Relaxed structures from a DFT study of Ti at the coincidence interface of Ru(0001) with TiN(001)

They can include metastable forms and reference structures, such as a clean host or a free molecule. Learned potentials proposed many of the starting structures, and made any amorphous part.

A slab (N44Ru96Ti45), relaxed in r2SCAN with the first 38 atoms held:
185
Lattice="-2.7043 9.368 0 -10.8172 0 0 0 0 32.19" pbc="T T F"
N -4.201 0.799 12.841
Ti -6.295 1.341 12.812
Ti -3.885 2.95 12.849
N -5.932 3.42 12.803
Ti -7.97 3.885 12.824
Ti -5.561 5.494 12.841
N -7.658 6.037 12.838
N -5.207 7.596 12.832
Ti -7.274 8.098 12.827
N -9.36 8.602 12.834
Ti -2.168 0.465 12.855
N -8.354 1.766 12.853
N -1.807 2.53 12.89
N -10.05 4.297 12.887
Ti -1.456 4.745 12.945
N -3.506 5.061 12.86
Ti -9.691 6.379 12.852
N -11.797 6.827 12.91
Ti -3.165 7.312 12.892
Ti -11.395 8.887 12.901
N -2.778 9.357 12.914
Ti -10.409 2.086 12.95
Ru -7.976 2.171 14.945
Ru -5.228 7.061 14.946
Ru -3.906 0.036 14.987
Ru -2.406 2.287 15.001
Ru -9.383 4.516 14.982
Ru -3.836 4.66 14.959
Ru -7.951 6.779 14.987
Ru -9.302 9.159 14.955
Ru -5.298 2.245 15.125
Ru -6.622 4.506 15.125
Ru -3.728 9.281 15.093
Ru -10.725 6.883 15.151
Ru -2.468 6.917 15.277
Ru -12.013 9.252 15.31
Ru -10.657 2.24 15.373
Ru -11.979 4.565 15.367
Ti -6.041 8.951 4.997
N -7.217 8.154 6.346
N -2.177 0.379 6.369
N -6.357 1.342 6.514
N -10.494 2.138 6.503
N -3.854 3.04 6.522
N -8.034 3.861 6.505
N -1.367 4.676 6.521
N -5.54 5.495 6.515
N -9.73 6.403 6.496
N -3.04 7.192 6.537
N -11.465 8.956 6.504
Ti -7.688 5.917 6.644
Ti -9.453 8.539 6.643
Ti -10.774 0.007 6.659
Ti -4.358 1.094 6.651
Ti -8.404 1.756 6.683
Ti -1.716 2.62 6.666
Ti -5.966 3.474 6.679
Ti -10.115 4.267 6.69
Ti -3.427 5.058 6.702
Ti -11.82 6.783 6.694
Ti -5.033 7.44 6.659
N -0.029 0.004 8.642
Ti -2.128 0.426 8.592
N -4.219 0.869 8.645
N -5.94 3.421 8.644
N -7.646 5.978 8.619
Ti -7.269 8.11 8.579
N -9.372 8.534 8.621
Ti -6.317 1.28 8.671
N -8.404 1.723 8.657
Ti -10.503 2.108 8.673
N -1.75 2.561 8.653
Ti -3.831 2.982 8.687
Ti -8.032 3.867 8.672
N -10.112 4.267 8.669
Ti -1.369 4.678 8.695
N -3.456 5.116 8.675
Ti -5.562 5.545 8.68
Ti -9.719 6.427 8.66
N -11.818 6.813 8.667
Ti -3.083 7.266 8.696
N -5.178 7.666 8.655
Ti -11.465 8.948 8.669
Ti -0.033 0.018 10.748
Ti -4.192 0.831 10.71
Ti -8.404 1.723 10.739
Ti -5.932 3.42 10.709
Ti -3.462 5.105 10.749
Ti -7.66 6.006 10.698
Ti -5.19 7.66 10.729
N -7.279 8.104 10.73
Ti -9.377 8.551 10.711
N -2.119 0.427 10.756
N -6.3 1.294 10.758
N -10.482 2.142 10.816
Ti -1.739 2.566 10.762
N -3.838 2.978 10.779
N -8.024 3.853 10.768
Ti -10.119 4.255 10.775
N -1.375 4.69 10.826
N -5.56 5.543 10.769
N -9.742 6.402 10.779
Ti -11.824 6.814 10.758
N -3.095 7.243 10.805
N -11.467 8.955 10.8
Ru -6.584 7.726 17.115
Ru -7.892 0.668 17.226
Ru -5.226 0.673 17.151
Ru -2.514 0.67 17.175
Ru -6.586 2.996 17.206
Ru -3.875 3.024 17.189
Ru -7.926 5.327 17.176
Ru -5.228 5.384 17.167
Ru -9.262 7.672 17.159
Ru -3.892 7.699 17.212
Ru -9.244 3.029 17.275
Ru -10.595 5.373 17.3
Ru -2.55 5.353 17.304
Ru -11.974 7.711 17.338
Ru -10.641 0.678 17.355
Ru -1.2 3.007 17.352
Ru -5.223 2.23 19.335
Ru -6.57 4.577 19.335
Ru -3.901 4.57 19.341
Ru -7.918 6.917 19.322
Ru -5.243 6.92 19.325
Ru -9.266 9.248 19.332
Ru -6.582 9.256 19.319
Ru -10.621 2.249 19.401
Ru -7.919 2.225 19.357
Ru -2.552 2.22 19.356
Ru -11.983 4.589 19.391
Ru -9.268 4.577 19.371
Ru -10.616 6.923 19.379
Ru -2.535 6.923 19.382
Ru -11.969 9.271 19.397
Ru -3.898 9.252 19.364
Ru -10.638 0.67 21.511
Ru -7.919 0.672 21.514
Ru -5.222 0.672 21.478
Ru -2.527 0.674 21.505
Ru -9.274 3.014 21.526
Ru -6.571 3.016 21.486
Ru -3.877 3.018 21.505
Ru -1.177 3.012 21.503
Ru -10.628 5.357 21.522
Ru -7.921 5.36 21.488
Ru -5.228 5.361 21.497
Ru -2.529 5.356 21.501
Ru -11.983 7.696 21.518
Ru -9.269 7.699 21.493
Ru -6.578 7.701 21.482
Ru -3.881 7.7 21.499
Ru -10.634 2.235 23.65
Ru -7.922 2.234 23.641
Ru -5.226 2.23 23.644
Ru -2.525 2.233 23.645
Ru -9.274 4.577 23.644
Ru -6.576 4.575 23.644
Ru -3.877 4.575 23.641
Ru -10.627 6.92 23.646
Ru -7.926 6.918 23.639
Ru -5.229 6.916 23.638
Ru -2.525 6.917 23.648
Ru -11.983 9.261 23.648
Ru -9.276 9.259 23.639
Ru -6.581 9.256 23.637
Ru -3.878 9.259 23.645
Ru -11.988 4.575 23.65
Ru -10.63 0.667 25.685
Ru -7.925 0.669 25.688
Ru -5.22 0.67 25.686
Ru -2.526 0.672 25.688
Ru -9.28 3.014 25.69
Ru -6.572 3.013 25.687
Ru -3.877 3.012 25.688
Ru -1.166 3.01 25.686
Ru -10.634 5.356 25.689
Ru -7.924 5.355 25.687
Ru -5.228 5.353 25.688
Ru -2.518 5.356 25.685
Ru -11.984 7.694 25.686
Ru -9.276 7.695 25.687
Ru -6.575 7.695 25.686
Ru -3.875 7.7 25.685

A slab (N44Ru96Ti45), relaxed in r2SCAN with the first 38 atoms held:
185
Lattice="-2.7043 9.368 0 -10.8172 0 0 0 0 32.19" pbc="T T F"
N -4.201 0.799 12.841
Ti -6.295 1.341 12.812
Ti -3.885 2.95 12.849
N -5.932 3.42 12.803
Ti -7.97 3.885 12.824
Ti -5.561 5.494 12.841
N -7.658 6.037 12.838
N -5.207 7.596 12.832
Ti -7.274 8.098 12.827
N -9.36 8.602 12.834
Ti -2.168 0.465 12.855
N -8.354 1.766 12.853
N -1.807 2.53 12.89
N -10.05 4.297 12.887
Ti -1.456 4.745 12.945
N -3.506 5.061 12.86
Ti -9.691 6.379 12.852
N -11.797 6.827 12.91
Ti -3.165 7.312 12.892
Ti -11.395 8.887 12.901
N -2.778 9.357 12.914
Ti -10.409 2.086 12.95
Ru -7.976 2.171 14.945
Ru -5.228 7.061 14.946
Ru -3.906 0.036 14.987
Ru -2.406 2.287 15.001
Ru -9.383 4.516 14.982
Ru -3.836 4.66 14.959
Ru -7.951 6.779 14.987
Ru -9.302 9.159 14.955
Ru -5.298 2.245 15.125
Ru -6.622 4.506 15.125
Ru -3.728 9.281 15.093
Ru -10.725 6.883 15.151
Ru -2.468 6.917 15.277
Ru -12.013 9.252 15.31
Ru -10.657 2.24 15.373
Ru -11.979 4.565 15.367
Ti -5.563 5.546 4.74
N -2.11 0.442 6.504
N -6.303 1.281 6.489
N -10.476 2.137 6.523
N -3.819 2.963 6.529
N -8.045 3.827 6.517
N -1.366 4.682 6.509
N -5.556 5.546 6.544
N -9.758 6.409 6.501
N -3.077 7.262 6.531
N -7.299 8.128 6.519
N -11.469 8.96 6.523
Ti -5.932 3.285 6.6
Ti -3.344 5.073 6.62
Ti -7.78 6.018 6.603
Ti -5.179 7.802 6.615
Ti -10.821 0.017 6.691
Ti -4.202 0.859 6.673
Ti -8.42 1.713 6.68
Ti -1.744 2.527 6.69
Ti -10.134 4.229 6.681
Ti -11.81 6.86 6.683
Ti -9.378 8.569 6.675
N -4.208 0.861 8.638
N -5.926 3.417 8.617
Ti -8.001 3.873 8.64
N -3.464 5.119 8.645
Ti -5.556 5.544 8.602
N -7.652 5.975 8.624
N -5.191 7.674 8.637
N -9.374 8.529 8.645
N -0.025 0.01 8.667
Ti -2.112 0.422 8.676
Ti -6.307 1.304 8.661
N -8.394 1.715 8.655
Ti -10.476 2.144 8.688
N -1.745 2.564 8.669
Ti -3.843 3.014 8.661
N -10.111 4.263 8.664
Ti -1.378 4.707 8.676
Ti -9.74 6.387 8.662
N -11.831 6.825 8.66
Ti -3.119 7.23 8.659
Ti -7.275 8.071 8.652
Ti -11.47 8.94 8.686
Ti -4.198 0.842 10.711
Ti -8.396 1.723 10.737
Ti -5.926 3.423 10.702
Ti -3.466 5.105 10.742
Ti -7.654 5.994 10.709
Ti -5.186 7.647 10.728
Ti -9.376 8.552 10.722
Ti -0.03 0.02 10.757
N -2.117 0.429 10.783
N -6.297 1.296 10.755
N -10.481 2.141 10.822
Ti -1.744 2.574 10.768
N -3.837 2.979 10.771
N -8.02 3.852 10.757
Ti -10.119 4.254 10.772
N -1.378 4.691 10.815
N -5.559 5.541 10.753
N -9.741 6.402 10.778
Ti -11.83 6.817 10.755
N -3.097 7.245 10.797
N -7.282 8.104 10.756
N -11.467 8.955 10.807
Ru -6.585 7.726 17.114
Ru -7.893 0.668 17.226
Ru -5.226 0.674 17.151
Ru -2.515 0.671 17.175
Ru -6.586 2.997 17.206
Ru -3.875 3.025 17.189
Ru -7.926 5.329 17.175
Ru -5.229 5.385 17.167
Ru -9.263 7.672 17.159
Ru -3.892 7.699 17.212
Ru -9.245 3.029 17.275
Ru -10.596 5.374 17.299
Ru -2.55 5.353 17.303
Ru -11.975 7.712 17.338
Ru -10.642 0.678 17.355
Ru -1.2 3.007 17.352
Ru -5.224 2.231 19.334
Ru -6.571 4.578 19.335
Ru -3.901 4.571 19.341
Ru -7.919 6.918 19.322
Ru -5.245 6.921 19.325
Ru -9.267 9.25 19.331
Ru -6.583 9.258 19.319
Ru -7.92 2.226 19.357
Ru -2.553 2.221 19.355
Ru -10.622 2.25 19.401
Ru -11.984 4.59 19.391
Ru -9.269 4.578 19.371
Ru -10.617 6.924 19.378
Ru -2.536 6.924 19.382
Ru -11.97 9.272 19.397
Ru -3.899 9.254 19.364
Ru -10.639 0.671 21.511
Ru -7.92 0.673 21.513
Ru -5.223 0.674 21.478
Ru -2.528 0.676 21.505
Ru -9.275 3.016 21.526
Ru -6.573 3.018 21.485
Ru -3.878 3.02 21.505
Ru -1.179 3.014 21.503
Ru -10.629 5.358 21.522
Ru -7.922 5.361 21.488
Ru -5.229 5.363 21.497
Ru -2.531 5.358 21.501
Ru -11.984 7.698 21.518
Ru -9.27 7.701 21.494
Ru -6.579 7.702 21.482
Ru -3.882 7.702 21.499
Ru -10.635 2.236 23.65
Ru -7.923 2.236 23.64
Ru -5.228 2.232 23.643
Ru -2.526 2.235 23.644
Ru -11.989 4.577 23.65
Ru -9.276 4.579 23.643
Ru -6.578 4.577 23.644
Ru -3.878 4.577 23.64
Ru -10.628 6.922 23.646
Ru -7.928 6.92 23.639
Ru -5.23 6.918 23.637
Ru -2.527 6.919 23.648
Ru -11.984 9.263 23.647
Ru -9.277 9.261 23.639
Ru -6.582 9.258 23.637
Ru -3.879 9.261 23.645
Ru -10.632 0.669 25.685
Ru -7.927 0.672 25.688
Ru -5.222 0.672 25.686
Ru -2.528 0.674 25.687
Ru -9.282 3.016 25.69
Ru -6.574 3.015 25.686
Ru -3.879 3.014 25.688
Ru -1.167 3.012 25.686
Ru -10.636 5.358 25.689
Ru -7.925 5.357 25.687
Ru -5.229 5.355 25.688
Ru -2.52 5.358 25.685
Ru -11.985 7.696 25.686
Ru -9.278 7.697 25.687
Ru -6.576 7.697 25.686
Ru -3.876 7.702 25.685
